Relaxed structures: amorphous SiO2/HfO2 with an oxide layer of 50% Al and 50% Yb

Each slab has the added oxide between SiO2 below and HfO2 above. Learned potentials melted, quenched and relaxed it. DFT then relaxed only its middle, for up to 12 steps.

A slab (Al4Hf24O108Si24Yb4), relaxed in r2SCAN:
164
Lattice="10.5 0 0 0 10.5 0 0 0 29" pbc="T T F"
O 7.79 6.24 5.373
O 4.939 6.402 5.424
O 10.41 6.859 5.363
O 6.233 4.165 5.598
O 9.533 4.225 5.703
O 2.525 7.428 5.748
O 0.733 9.463 5.734
O 2.498 0.951 5.913
Si 6.339 5.727 5.928
O 10.414 1.648 6.019
O 7.831 2.153 5.995
Si 9.263 5.832 5.955
Si 0.988 7.881 6.083
O 5.089 1.95 6.157
Si 1.001 0.464 6.361
Si 9.294 2.764 6.429
Si 6.422 2.822 6.465
Si 3.802 6.824 6.54
Si 3.625 1.691 6.824
O 2.949 3.075 7.311
O 6.349 5.993 7.535
O 4.55 7.909 7.505
O 3.467 5.588 7.573
O 9.305 6.053 7.58
O 0.857 7.606 7.686
O 1.061 4.887 7.922
O 0.977 0.293 7.966
O 7.126 8.416 8.009
O 3.947 0.714 8.058
O 9.174 3.035 8.052
O 6.599 3.22 8.052
Si 2.572 4.368 8.185
Si 5.906 7.375 8.24
Si 0.24 6.236 8.315
O 9.079 9.995 8.698
O 6.504 0.295 8.803
Si 7.905 3.385 9.029
Si 7.565 9.588 9.028
Si 4.997 0.746 9.293
Si 0.071 10.287 9.266
O 2.923 4.042 9.715
O 5.518 7.247 9.812
O 4.92 2.229 9.926
O 8.131 4.804 9.94
O 0.54 6.358 9.861
O 7.949 2.278 10.178
O 0.514 8.979 10.171
O 10.343 1.009 10.324
O 4.51 10.204 10.445
O 7.466 8.808 10.459
Si 3.938 3.267 10.713
Si 0.293 7.544 10.951
Si 9.013 1.529 11.115
Si 6.387 7.769 11.073
Si 8.369 5.712 11.314
O 9.274 7.069 11.29
O 4.777 4.261 11.614
O 2.999 2.324 11.697
O 8.092 0.378 11.773
O 6.945 6.414 11.786
Si 4.463 9.757 11.988
O 1.386 7.121 12.09
O 5.636 8.651 12.22
O 9.547 2.433 12.346
O 3.086 8.989 12.312
O 8.911 4.888 12.588
O 4.492 0.546 13.006
Si 2.575 7.633 13.036
O 10.137 9.151 12.972
Si 3.358 1.742 13.144
Al 8.736 10.078 13.095
Si 8.675 3.445 13.299
O 7.099 3.166 13.359
Yb 5.449 4.327 13.532
O 3.744 6.614 13.542
O 2.042 1.184 13.924
O 3.87 2.887 14.227
O 1.928 8.195 14.466
Yb 0.693 10.09 14.47
O 8.978 0.36 14.608
O 9.286 3.283 14.8
O 5.035 8.826 15.123
O 6.055 5.64 15.276
Hf 4.654 6.96 15.365
Al 9.193 1.772 15.61
Yb 2.329 2.294 15.799
Al 4.947 10.319 15.913
O 0.161 5.958 15.971
O 6.36 0.776 16.111
O 0.394 1.318 16.094
O 2.982 6.107 16.203
Hf 1.369 7.45 16.232
O 3.469 0.646 16.363
O 0.288 9.139 16.412
O 8.69 1.438 17.334
O 5.025 6.881 17.51
O 1.716 3.679 17.566
O 8.628 4.058 17.583
O 2.583 8.729 17.562
Hf 10.358 5.111 17.691
Yb 6.892 5.491 17.712
Hf 10.33 0.117 17.756
O 5.027 4.251 17.752
O 8.525 9.437 17.78
O 5.101 9.773 17.791
Hf 7.003 0.243 17.856
Al 3.335 0.005 18.112
Hf 3.438 5.518 18.099
O 9.088 6.557 18.23
O 1.681 0.676 18.343
O 1.38 6.452 18.29
O 3.745 1.662 18.945
O 6.803 1.774 19.114
Hf 8.626 2.865 19.176
Hf 5.161 8.17 19.168
O 10.24 1.631 19.342
Hf 1.66 2.538 19.262
Hf 5.155 2.998 19.293
O 6.81 7.015 19.258
Hf 1.889 8.121 19.309
Hf 8.517 8.118 19.265
O 10.497 9.1 19.518
O 10.434 4.142 19.639
O 3.557 6.897 19.58
O 3.333 4.129 19.724
O 6.948 4.229 19.687
O 6.864 9.489 19.715
O 3.43 9.512 19.753
O 1.672 3.022 21.346
O 5.17 3.021 21.346
O 8.671 3.021 21.347
O 1.669 8.271 21.347
O 5.171 8.272 21.349
O 8.671 8.272 21.349
O 1.672 0.297 21.542
O 5.174 0.296 21.541
O 8.671 0.295 21.546
O 1.674 5.547 21.539
O 5.171 5.546 21.542
O 8.672 5.545 21.546
Hf 3.422 4.432 21.831
Hf 6.92 4.433 21.831
Hf 10.423 4.433 21.83
Hf 3.421 9.684 21.831
Hf 6.921 9.682 21.835
Hf 10.422 9.682 21.834
Hf 1.673 1.769 22.929
Hf 5.172 1.767 22.929
Hf 8.671 1.768 22.931
Hf 1.673 7.017 22.929
Hf 5.171 7.017 22.931
Hf 8.673 7.017 22.932
O 3.421 3.061 23.302
O 6.918 3.059 23.301
O 10.422 3.059 23.3
O 3.418 8.311 23.301
O 6.921 8.31 23.307
O 10.422 8.307 23.304
O 3.423 0.621 23.356
O 6.921 0.62 23.36
O 10.422 0.62 23.356
O 3.422 5.87 23.358
O 6.92 5.871 23.355
O 10.425 5.867 23.355

A slab (Al4Hf24O108Si24Yb4), relaxed in r2SCAN:
164
Lattice="10.5 0 0 0 10.5 0 0 0 29" pbc="T T F"
O 8.519 3.264 5.545
O 7.074 5.351 5.474
O 4.987 6.878 5.634
O 9.658 9.838 5.665
O 0.181 1.954 5.813
O 0.359 4.674 5.826
O 10.15 7.222 5.837
O 5.812 2.971 5.912
O 3.707 4.437 5.949
O 2.232 6.563 5.904
O 7.643 7.976 5.915
Si 7.146 3.866 6.142
Si 6.57 6.749 6.124
Si 9.993 3.36 6.236
Si 3.713 6.039 6.297
Si 9.18 8.419 6.341
Si 0.732 6.16 6.405
Si 0.029 0.477 6.465
O 3.584 1.677 6.557
Si 4.358 3.107 6.646
O 1.559 10.446 6.673
Si 2.772 0.63 7.516
O 6.54 6.491 7.713
O 9.819 3.483 7.848
O 7.267 3.893 7.767
O 9.779 0.637 7.909
O 3.912 6.239 7.901
O 0.684 6.24 8.035
O 9.44 8.628 7.96
O 3.672 9.899 8.117
O 4.418 3.445 8.216
O 2.139 1.494 8.744
Si 8.556 4.02 8.722
Si 5.299 6.483 8.725
O 8.817 5.601 9.045
Si 9.726 9.904 8.986
O 5.232 7.978 9.332
Si 10.296 6.21 9.385
Si 4.56 9.45 9.424
Si 4.535 3.896 9.757
O 5.415 5.281 9.81
O 8.362 9.868 9.849
O 0.631 10.034 9.78
O 5.819 10.419 9.876
Si 1.212 1.06 10.074
O 8.219 3.315 10.107
O 3.019 4.199 10.232
O 10.309 1.894 10.25
O 10.192 7.576 10.258
O 0.635 5.261 10.433
O 3.353 9.3 10.495
O 5.121 2.805 10.803
Si 7.177 10.313 10.844
Si 2.156 5.27 11.035
O 2.972 6.683 11.02
Si 9.011 2.322 11.089
O 1.889 1.208 11.499
O 7.879 1.185 11.5
Si 2.995 8.206 11.625
Si 10.418 8.076 11.795
O 6.651 9.421 12.136
O 1.48 8.388 12.16
O 9.473 9.269 12.249
O 4.723 0.6 12.336
Si 4.972 2.217 12.324
O 9.408 3.061 12.492
O 1.884 4.833 12.567
O 4.173 8.455 12.726
O 9.912 6.887 12.877
O 3.552 2.742 12.964
Si 5.228 9.692 12.992
Al 2.232 1.564 13.141
O 6.217 2.575 13.24
Yb 10.347 4.936 13.494
Yb 8.056 2.394 14.019
O 2.504 0.182 14.122
Yb 9.012 8.532 14.159
Hf 2.835 4.244 14.342
O 1.452 2.721 14.404
O 5.515 9.799 14.557
O 0.01 9.952 14.699
O 4.709 4.115 14.819
O 8.625 4.468 14.82
O 8.029 0.335 14.892
O 1.427 5.629 14.902
Si 1.593 9.975 15.216
O 2.05 8.511 15.618
O 9.618 2.24 15.739
Al 9.575 0.484 15.818
Al 6.725 9.964 15.768
O 10.07 7.272 15.912
O 7.564 8.377 15.887
Al 1.333 6.983 16.006
O 2.679 3.843 16.445
O 1.261 0.545 16.487
Hf 1.038 2.555 16.558
Hf 4.788 3.259 16.562
Hf 8.496 4.175 16.738
O 6.882 2.931 16.794
O 3.782 1.546 17.002
O 4.785 5.253 17.114
O 9.273 9.88 17.111
O 6.464 0.178 17.394
O 10.362 4.136 17.41
Hf 8.82 7.818 17.35
O 7.824 5.938 17.603
O 2.111 6.611 17.607
O 5.503 8.019 18.153
O 9.927 1.706 18.268
Hf 5.835 6.158 18.362
O 2.971 9.385 18.355
Yb 2.836 4.685 18.539
Hf 2.97 0.856 18.641
O 1.76 2.69 18.6
O 0.146 8.349 18.61
O 5.057 3.216 18.708
Hf 6.732 2.229 18.855
Hf 1.993 7.933 19.041
Hf 6.29 9.563 19.011
Hf 9.755 10.298 18.968
O 8.201 3.587 19.084
O 8.074 8.645 19.066
Hf 10.296 3.383 19.337
O 1.117 0.234 19.615
O 4.798 0.492 19.55
O 7.867 0.595 19.598
O 0.995 5.11 19.631
O 4.36 5.827 19.612
O 2.8 1.89 21.159
O 6.305 1.887 21.158
O 9.803 1.89 21.162
O 2.799 7.141 21.16
O 6.304 7.138 21.155
O 9.806 7.138 21.156
O 6.303 4.61 21.349
O 2.803 4.612 21.355
O 9.804 4.61 21.357
O 2.802 9.863 21.357
O 6.304 9.859 21.352
O 9.802 9.861 21.352
Hf 1.051 0.477 21.644
Hf 4.554 0.475 21.641
Hf 8.053 0.477 21.642
Hf 1.054 5.727 21.644
Hf 4.553 5.726 21.64
Hf 8.054 5.725 21.638
Hf 2.803 3.139 22.744
Hf 6.303 3.139 22.741
Hf 9.802 3.139 22.748
Hf 2.802 8.389 22.745
Hf 6.304 8.388 22.741
Hf 9.802 8.388 22.742
O 1.053 1.845 23.119
O 4.552 1.843 23.113
O 8.053 1.844 23.118
O 1.051 7.094 23.118
O 4.555 7.092 23.114
O 8.054 7.094 23.111
O 1.053 4.287 23.171
O 4.554 4.285 23.167
O 8.049 4.287 23.169
O 1.05 9.537 23.169
O 4.554 9.534 23.168
O 8.052 9.536 23.169

A slab (Al4Hf24O108Si24Yb4), relaxed in r2SCAN:
164
Lattice="10.5 0 0 0 10.5 0 0 0 29" pbc="T T F"
O 1.726 0.815 5.443
O 8.563 4.352 5.497
O 4.494 1.259 5.642
O 8.873 7.211 5.576
O 9.904 9.843 5.564
O 7.326 1.817 5.767
O 9.898 2.016 5.801
O 2.766 3.223 5.824
O 5.592 3.574 6.048
Si 0.227 0.651 6.105
Si 2.967 1.622 6.135
O 6.58 5.995 6.105
Si 8.563 2.838 6.182
Si 8.208 5.837 6.153
Si 5.797 2.002 6.31
O 1.761 5.754 6.329
Si 9.53 8.482 6.392
Si 2.728 4.519 6.778
Si 5.654 4.928 6.914
O 0.451 7.987 6.946
O 4.114 5.325 7.039
Si 1.43 6.865 7.48
O 8.553 8.902 7.605
O 0.432 0.506 7.721
O 2.876 1.287 7.729
O 8.64 5.703 7.723
O 8.455 3.114 7.796
O 5.712 1.647 7.881
O 2.737 7.598 8.11
O 2.188 3.916 8.193
O 6.353 4.644 8.36
Si 7.969 4.474 8.57
O 4.374 9.728 8.564
Si 1.719 0.686 8.704
O 0.811 6.047 8.732
Si 5.372 0.474 8.981
O 6.681 10.021 9.023
Si 8.082 9.222 9.102
Si 1.121 4.555 9.23
Si 3.28 8.701 9.161
O 2.042 9.741 9.418
O 10.26 3.774 9.52
O 8.061 7.739 9.76
O 1.456 1.673 9.959
O 9.095 10.031 10.009
O 8.018 5.023 10.127
O 4.916 1.346 10.261
O 3.837 7.841 10.449
O 1.884 4.404 10.718
Si 7.722 6.52 10.728
O 4.36 5.13 10.872
Hf 0.161 2.597 11.143
O 6.232 6.874 11.212
Yb 4.218 3.048 11.263
Si 4.63 6.646 11.273
O 9.137 1.486 11.478
Si 9.282 10.389 11.557
O 0.035 9.46 11.959
O 8.653 6.558 12.087
Si 1.583 5.086 12.215
O 1.446 6.672 12.297
O 0.096 4.378 12.394
O 0.919 1.662 12.725
O 8.25 9.989 12.799
O 7.974 3.759 12.851
O 4.301 6.949 12.884
Al 9.081 5.045 12.957
O 3.449 2.012 13.091
O 5.398 3.481 13.149
Hf 1.19 8.474 13.103
O 2.637 4.415 13.177
O 2.462 9.953 13.219
Si 2.202 1.038 13.424
Si 6.857 3.258 13.864
Yb 8.367 7.772 13.964
O 7.145 1.656 14.13
Al 3.862 3.609 14.117
Si 7.894 0.258 14.245
O 6.573 6.524 14.328
Si 4.97 6.596 14.312
O 9.088 5.723 14.526
O 10.467 8.313 14.602
O 6.87 9.504 14.659
O 4.328 5.267 15.018
O 4.622 0.204 15.084
O 1.874 1.183 15.065
O 9.15 0.163 15.268
O 6.808 4.081 15.287
O 4.631 7.969 15.29
Si 5.472 9.45 15.502
O 3.994 2.812 15.721
Al 7.765 5.682 15.703
Al 3.444 1.123 15.978
O 8.134 7.46 16.131
Hf 0.187 1.432 16.341
O 9.155 2.556 16.694
Hf 5.149 4.17 16.808
Yb 9.613 8.717 16.757
O 5.79 9.26 17.069
O 3.144 10.486 17.262
O 1.358 2.616 17.356
O 8.039 5.122 17.363
O 5.503 6.057 17.428
Hf 4.384 7.597 17.481
O 2.533 6.931 17.646
O 0.468 10.349 17.553
O 6.443 2.897 17.708
Hf 8.384 3.169 18.387
O 4.148 3.706 18.432
O 10.01 7.221 18.404
O 8.661 9.819 18.467
O 9.938 4.474 19.005
Hf 8.24 6.248 18.99
Hf 1.269 6.639 19.115
O 4.474 8.621 19.15
Yb 6.504 9.846 19.082
Hf 3.117 10.132 19.129
Hf 0.979 3.153 19.204
O 9.807 1.853 19.258
O 4.659 0.847 19.375
Hf 5.431 2.619 19.436
Hf 10.228 10.477 19.414
O 7.209 1.467 19.714
O 7.348 7.922 19.682
O 1.768 8.506 19.741
O 1.789 1.141 19.762
O 7.341 4.603 19.767
O 1.96 4.832 19.757
O 0.656 3.008 21.372
O 5.906 3.008 21.378
O 0.654 6.51 21.373
O 5.904 6.511 21.378
O 0.653 10.008 21.373
O 5.902 10.009 21.379
O 3.185 3.009 21.572
O 8.433 3.01 21.576
O 3.183 6.509 21.572
O 8.431 6.512 21.576
O 3.181 10.009 21.573
O 8.431 10.01 21.576
Hf 2.071 1.26 21.856
Hf 7.32 1.26 21.864
Hf 2.072 4.757 21.857
Hf 7.321 4.76 21.862
Hf 2.07 8.259 21.857
Hf 7.318 8.261 21.866
Hf 4.657 3.008 22.962
Hf 9.909 3.009 22.96
Hf 4.654 6.508 22.963
Hf 9.907 6.51 22.96
Hf 4.654 10.009 22.963
Hf 9.907 10.009 22.96
O 0.702 1.26 23.328
O 5.951 1.259 23.335
O 0.703 4.757 23.328
O 5.951 4.758 23.333
O 0.702 8.26 23.331
O 5.95 8.259 23.338
O 3.509 1.26 23.386
O 8.762 1.26 23.389
O 3.51 4.759 23.387
O 8.763 4.762 23.388
O 3.509 8.259 23.384
O 8.762 8.261 23.389

A slab (Al4Hf24O108Si24Yb4), relaxed in r2SCAN:
164
Lattice="10.5 0 0 0 10.5 0 0 0 29" pbc="T T F"
O 9.453 1.031 5.448
O 0.976 9.902 5.44
O 2.692 1.472 5.46
O 9.105 8.671 5.646
O 3.424 9.337 5.633
O 3.265 4.152 5.683
O 4.354 6.725 5.706
O 8.498 3.562 5.829
Si 9.963 10.041 5.959
O 0.69 3.065 6.078
O 5.934 4.643 6.118
Si 2.359 10.477 6.055
Si 9.647 2.476 6.243
Si 2.338 2.895 6.21
O 8.193 6.123 6.173
Si 4.397 5.188 6.321
Si 4.208 8.184 6.453
Si 7.524 4.675 6.558
O 5.645 8.907 6.731
Si 8.807 7.499 6.78
O 10.143 7.243 7.643
O 9.979 10.101 7.581
O 2.252 0.192 7.687
O 9.347 2.107 7.806
O 2.799 2.696 7.767
O 3.351 7.867 7.806
O 7.481 0.161 7.933
O 3.961 5.355 7.889
O 7.769 8.031 7.886
Si 6.704 9.219 7.916
O 7.533 4.379 8.144
Si 9.003 0.622 8.363
Si 2.952 1.328 8.632
Si 3.072 6.487 8.641
O 1.5 6.109 8.775
O 4.458 0.77 8.895
Si 0.43 7.281 9.076
O 5.863 9.073 9.3
O 1.21 8.696 9.398
Si 7.479 4.34 9.761
O 9.204 0.575 9.995
O 2.059 0.903 9.955
O 6.889 2.81 9.976
Si 4.901 10.155 9.984
O 3.545 6.777 10.106
O 8.993 4.415 10.34
O 10.134 6.78 10.392
Si 1.962 9.787 10.373
O 6.614 5.491 10.565
O 3.582 9.488 10.654
O 5.834 0.404 11.094
Si 6.505 1.897 11.246
Si 9.666 5.515 11.342
Si 9.388 1.153 11.528
O 10.43 2.297 11.748
Si 3.677 6.538 11.667
O 1.161 9.625 11.732
O 3.837 4.917 11.835
O 5.361 2.71 12.011
O 5.16 7.173 11.963
O 7.882 1.643 12.066
Si 6.696 6.331 12.1
O 8.417 6.133 12.206
O 0.254 4.924 12.393
O 2.563 7.147 12.613
Si 4.931 4.114 12.676
O 9.533 10.488 12.752
Si 0.258 9.392 13.037
O 6.201 5.048 13.104
O 7.005 7.661 13.148
Al 0.53 3.17 13.211
O 10.108 7.915 13.32
Yb 5.24 9.068 13.4
O 1.747 1.9 13.683
Al 8.524 7.277 13.928
O 4.168 0.429 14.037
O 4.227 3.546 13.997
Yb 1.274 6.42 14.155
O 1.155 9.657 14.327
O 6.818 10.101 14.309
Yb 8.306 1.192 14.494
Al 4.951 1.922 14.523
O 6.616 2.451 14.54
O 9.808 2.795 14.531
O 1.45 4.255 14.568
O 8.774 5.707 14.796
Hf 2.277 0.644 14.98
O 3.119 6.262 15.241
O 4.953 8.53 15.36
Yb 7.128 4.319 15.542
O 8.301 8.062 15.61
Hf 3.349 4.343 15.698
Al 0.54 3.261 15.867
O 3.903 2.197 15.969
O 5.246 5.244 16.078
Hf 6.75 9.466 16.228
O 0.646 6.946 16.321
O 1.134 1.614 16.356
O 8.115 0.476 16.474
Hf 9.236 6.516 16.609
Hf 4.504 7.035 16.613
O 9.826 3.811 17.049
O 1.84 4.102 16.999
O 1.907 9.565 17.03
O 6.652 3.025 17.183
O 5.764 0.428 17.389
O 7.765 5.469 17.484
O 6.178 7.876 17.457
Hf 4.647 2.043 17.887
O 3.053 6.821 17.979
Hf 1.232 7.834 18.146
Hf 1.288 0.54 18.214
O 9.75 1.288 18.271
O 4.184 4.069 18.295
O 9.383 7.614 18.281
Hf 7.593 1.098 18.416
Si 9.862 2.931 18.419
O 3.031 1.321 18.561
Hf 6.75 4.285 18.83
Hf 2.281 4.64 18.88
O 7.438 9.674 18.923
Hf 7.515 7.708 18.965
O 8.438 3.115 19.136
O 0.785 3.055 19.223
O 0.946 6.076 19.275
O 0.768 9.463 19.324
O 6.005 2.373 19.411
O 6.2 6.141 19.441
O 2.064 0.871 21.008
O 7.314 0.87 21.009
O 2.063 4.364 21.006
O 7.313 4.367 21.01
O 2.062 7.87 21.003
O 7.311 7.868 21.008
O 4.786 0.866 21.197
O 10.036 0.873 21.204
O 4.785 4.362 21.202
O 10.034 4.369 21.201
O 4.784 7.864 21.2
O 10.034 7.87 21.203
Hf 0.653 2.621 21.492
Hf 5.903 2.615 21.49
Hf 0.648 6.118 21.487
Hf 5.899 6.114 21.491
Hf 0.65 9.621 21.489
Hf 5.901 9.616 21.49
Hf 3.318 0.864 22.591
Hf 8.566 0.87 22.595
Hf 3.315 4.362 22.591
Hf 8.566 4.367 22.594
Hf 3.312 7.864 22.588
Hf 8.563 7.867 22.593
O 2.022 2.619 22.967
O 4.465 2.611 23.016
O 7.272 2.618 22.967
O 9.714 2.621 23.02
O 2.018 6.119 22.959
O 4.459 6.112 23.015
O 7.268 6.121 22.966
O 9.71 6.117 23.016
O 2.02 9.616 22.962
O 4.462 9.614 23.012
O 7.269 9.618 22.965
O 9.711 9.62 23.015

A slab (Al4Hf24O108Si24Yb4), relaxed in r2SCAN:
164
Lattice="10.5 0 0 0 10.5 0 0 0 29" pbc="T T F"
O 9.097 1.572 5.387
O 8.231 4.339 5.475
O 7.171 6.848 5.477
O 8.261 9.441 5.532
O 0.413 10.182 5.776
Si 9.341 0.075 6.038
O 5.529 4.785 6.147
O 3.192 10.084 6.128
Si 8.939 3.014 6.179
Si 7.1 5.345 6.157
Si 7.196 8.347 6.165
O 5.653 8.899 6.183
O 5.599 0.946 6.361
O 2.897 3.779 6.6
O 10.487 3.394 6.69
Si 4.717 10.113 6.748
Si 1.708 10.411 6.76
O 1.726 1.472 7.198
O 7.702 2.66 7.202
Si 4.393 4.19 7.206
Si 1.526 3.075 7.264
Si 6.295 1.896 7.499
O 9.164 0.213 7.656
O 7.541 5.536 7.717
O 7.702 8.119 7.694
O 5.116 2.912 7.901
O 1.435 9.415 8.016
O 4.138 5.215 8.438
O 4.487 10.1 8.357
O 6.744 0.899 8.691
Si 7.386 6.855 8.661
O 1.603 3.578 8.797
Si 8.28 0.438 8.976
O 5.848 6.997 9.16
Si 1.605 8.943 9.528
O 9.091 1.651 9.624
O 2.436 7.564 9.582
Si 5.035 5.677 9.683
O 8.476 7.075 9.873
Si 4.194 10.176 9.945
O 8.209 9.681 9.987
O 6.033 4.489 10.102
O 0.157 8.735 10.204
O 2.594 10.068 10.224
Si 1.212 3.903 10.35
Si 9.094 8.443 10.536
O 10.129 3.725 10.685
O 1.484 5.456 10.737
O 4.744 1.017 10.812
O 4.082 6.027 10.925
Si 2.562 6.629 10.927
Si 9.143 2.481 10.995
O 5.015 9.201 11.073
O 2.108 2.965 11.275
O 7.651 2.919 11.404
Si 6.386 3.892 11.579
Si 5.322 0.036 12.06
O 9.684 1.498 12.119
O 8.995 8.414 12.161
O 5.17 3.188 12.338
O 2.467 7.51 12.252
O 6.901 5.215 12.367
Yb 3.392 2.183 12.575
O 6.656 0.071 12.932
O 4.043 0.054 13.111
Yb 4.008 8.301 13.364
Al 10.211 1.012 13.618
Si 9.705 8.544 13.601
O 5.819 7.3 13.65
O 0.259 9.79 13.738
Si 6.596 5.922 13.762
O 1.295 1.794 13.972
O 10.347 7.089 13.996
O 3.391 3.249 14.56
O 8.033 5.859 14.552
O 5.65 4.933 14.675
O 8.59 8.826 14.803
Hf 7.057 0.05 14.91
O 8.973 1.088 14.921
Si 9.557 6.056 14.971
O 3.055 5.659 15.142
O 2.749 8.506 15.1
Si 4.212 4.514 15.187
Hf 1.504 3.368 15.339
O 10.458 4.718 15.283
O 5.971 1.58 15.533
Yb 1.787 10.365 15.507
O 5.546 9.354 15.562
Al 2.806 7.106 16.091
O 1.183 1.831 16.43
O 9.544 6.773 16.463
Al 9.079 8.604 16.57
O 0.073 9.704 16.714
O 4.504 4.103 16.751
Yb 9.694 1.508 16.945
O 7.673 9.713 17.055
O 4.217 7.206 17.206
Hf 5.773 2.303 17.302
O 1.788 4.18 17.287
O 1.648 6.997 17.424
Hf 5.58 8.919 17.443
O 2.78 10.46 17.376
O 7.739 1.841 17.598
O 6.801 4.114 17.565
O 6.727 7.166 17.588
Hf 0.214 5.418 17.802
O 9.756 3.532 17.905
Hf 5.458 5.589 17.914
O 5.523 0.362 18.186
O 9.433 8.262 18.444
Al 0.158 9.526 18.52
O 4.153 2.386 18.668
O 9.613 0.42 18.849
Hf 7.611 0.322 19.036
Hf 8.1 3.751 19.015
Hf 3.431 0.444 19.073
Hf 2.67 3.692 19.058
O 9.16 5.578 19.1
Hf 2.852 7.329 19.08
O 4.112 8.893 19.12
O 3.919 5.496 19.167
Hf 7.967 7.192 19.193
O 1.369 5.475 19.54
O 1.456 8.961 19.539
O 1.802 1.96 19.576
O 6.675 5.514 19.608
O 6.874 8.966 19.568
O 6.857 2.132 19.698
O 2.716 0.259 21.212
O 7.968 0.267 21.219
O 2.718 3.763 21.213
O 7.968 3.757 21.219
O 2.718 7.261 21.217
O 7.967 7.261 21.218
O 0.189 0.261 21.408
O 5.44 0.262 21.408
O 0.19 3.762 21.41
O 5.44 3.76 21.412
O 0.189 7.262 21.411
O 5.441 7.26 21.412
Hf 1.305 2.012 21.694
Hf 6.558 2.011 21.704
Hf 1.306 5.512 21.7
Hf 6.555 5.51 21.701
Hf 1.305 9.011 21.698
Hf 6.555 9.012 21.699
Hf 3.968 0.26 22.797
Hf 9.221 0.261 22.802
Hf 3.968 3.759 22.8
Hf 9.221 3.76 22.803
Hf 3.969 7.26 22.801
Hf 9.22 7.261 22.802
O 2.675 2.012 23.167
O 5.116 2.009 23.226
O 7.926 2.014 23.182
O 10.369 2.01 23.223
O 2.675 5.511 23.175
O 5.116 5.509 23.226
O 7.926 5.512 23.174
O 10.367 5.511 23.226
O 2.675 9.015 23.172
O 5.115 9.01 23.223
O 7.925 9.015 23.172
O 10.367 9.011 23.226

A slab (Al4Hf24O108Si24Yb4), relaxed in r2SCAN:
164
Lattice="10.5 0 0 0 10.5 0 0 0 29" pbc="T T F"
O 8.393 4.509 5.211
O 8.244 7.063 5.2
O 7.973 9.884 5.285
O 0.347 5.81 5.422
O 7.394 2.097 5.553
O 5.726 4.216 5.686
O 3.001 4.612 5.715
Si 9.213 5.822 5.737
O 9.852 1.128 5.889
Si 7.237 3.66 5.989
Si 8.273 8.459 6.042
Si 8.248 0.815 6.061
O 0.649 3.451 6.132
Si 1.443 4.853 6.225
O 4.195 2.248 6.322
Si 4.308 3.884 6.409
O 9.821 8.393 6.479
Si 0.405 1.994 6.769
O 1.873 1.411 7.02
O 1.326 9.439 7.289
Si 3.43 1.327 7.409
O 9.158 5.789 7.364
O 7.431 8.527 7.457
O 3.8 10.243 7.514
O 7.784 0.582 7.615
O 7.485 3.846 7.602
O 1.698 5.361 7.756
Si 0.031 8.687 7.881
O 4.382 4.26 8.013
O 3.086 7.684 8.076
Si 2.68 9.255 8.136
O 10.147 2.132 8.164
Si 8.338 4.94 8.46
Si 7.905 9.722 8.496
Si 1.965 6.646 8.695
O 0.535 7.417 8.752
O 9.495 9.501 8.825
O 3.798 1.893 8.881
Si 4.109 3.407 9.405
O 9.247 4.082 9.516
O 7.536 5.939 9.462
Si 9.85 2.587 9.645
O 2.27 9.547 9.707
O 6.922 9.653 9.749
O 2.628 6.419 10.132
O 8.881 1.409 10.185
O 5.394 3.414 10.382
O 2.913 3.955 10.389
O 0.555 2.578 10.723
Si 7.686 6.188 11.073
Si 1.722 9.258 11.225
Si 2.581 5.297 11.274
O 0.532 8.146 11.337
Si 6.845 9.249 11.318
O 9.219 6.242 11.541
O 7.033 7.63 11.474
Si 8.405 1.198 11.706
O 1.185 0.197 11.768
O 7.19 2.228 11.797
Si 6.202 3.483 11.774
O 6.921 4.951 11.833
O 1.155 5.547 12.01
O 5.502 9.715 12.006
O 8.055 10.148 11.989
Si 0.728 1.706 12.094
Si 0.095 6.817 12.179
O 2.869 8.692 12.181
O 3.694 5.361 12.479
O 9.666 1.54 12.745
Al 4.195 9.315 13.038
O 1.711 2.498 13.072
O 5.306 3.261 13.149
O 10.415 7.202 13.732
Al 4.494 6.14 13.859
Yb 3.232 3.455 14.018
O 4.864 7.874 13.994
O 3.74 0.114 14.136
O 7.525 2.634 14.347
O 5.805 5.165 14.588
Si 6.22 3.493 14.736
O 7.711 9.59 14.707
O 3.238 5.482 15.047
Yb 8.532 1.011 15.151
Yb 9.364 8.153 15.187
O 7.634 6.987 15.423
O 4.997 2.55 15.531
Hf 6.249 8.508 15.452
O 10.188 10.029 15.812
Hf 3.716 0.847 15.901
O 2.399 2.644 15.917
O 6.869 4.019 16.319
Al 6.774 5.788 16.377
O 5.013 9.775 16.426
O 5.319 6.914 16.595
O 7.407 1.273 16.917
Hf 3.685 5.896 16.9
O 2.242 0.259 17.233
O 0.021 4.633 17.251
O 7.369 8.915 17.334
O 10.259 1.605 17.431
Hf 1.203 3.066 17.433
O 2.384 7.32 17.588
O 10.128 7.943 17.607
Hf 0.396 10.09 17.62
Hf 5.896 2.758 17.7
O 4.437 1.268 17.807
O 4.777 4.499 17.791
O 7.488 6.28 18.045
Hf 0.617 6.229 18.247
O 2.329 4.767 18.31
Hf 5.984 10.13 18.275
O 7.535 3.496 18.729
Yb 8.53 1.617 18.763
Hf 8.236 8.066 18.924
O 6.543 1.264 19.093
Hf 3.037 0.874 19.234
O 1.635 2.273 19.25
O 9.535 10.129 19.25
Al 3.811 4.547 19.41
Hf 3.021 8.054 19.406
O 1.733 9.726 19.467
O 4.338 9.681 19.501
O 9.572 6.024 19.627
O 4.297 6.347 19.594
O 4.6 2.925 19.674
Hf 7.73 5.15 19.659
O 6.92 9.184 19.837
O 1.444 6.899 20.015
O 7.05 6.783 20.742
O 9.201 8.142 20.952
O 8.69 3.98 21.109
O 3.521 4.499 21.228
O 6.152 1.118 21.337
O 6.049 4.565 21.346
Hf 9.946 10.029 21.302
O 3.539 1.12 21.388
O 8.859 1.222 21.365
O 3.589 7.969 21.352
O 0.767 4.592 21.571
Hf 0.098 6.588 21.553
Hf 5.029 2.846 21.723
Hf 10.197 2.79 21.83
Hf 5.135 6.379 21.753
O 0.839 0.933 21.895
O 0.861 8.537 22.101
Hf 4.936 10.059 22.066
Hf 7.71 7.801 22.425
O 5.734 8.327 22.555
Hf 7.621 4.493 22.749
O 9.014 6.225 22.761
Hf 7.489 1.179 22.902
Hf 2.315 4.595 22.873
O 8.449 9.7 22.864
Hf 2.414 1.315 23.034
Hf 2.555 7.942 23.01
O 6.383 2.932 23.232
O 3.662 2.916 23.264
O 3.74 6.207 23.273
O 6.584 6.167 23.251
O 1.285 6.35 23.314
O 8.858 2.849 23.383
O 1.184 2.925 23.436
O 3.116 9.896 23.459
O 5.873 0.236 23.641
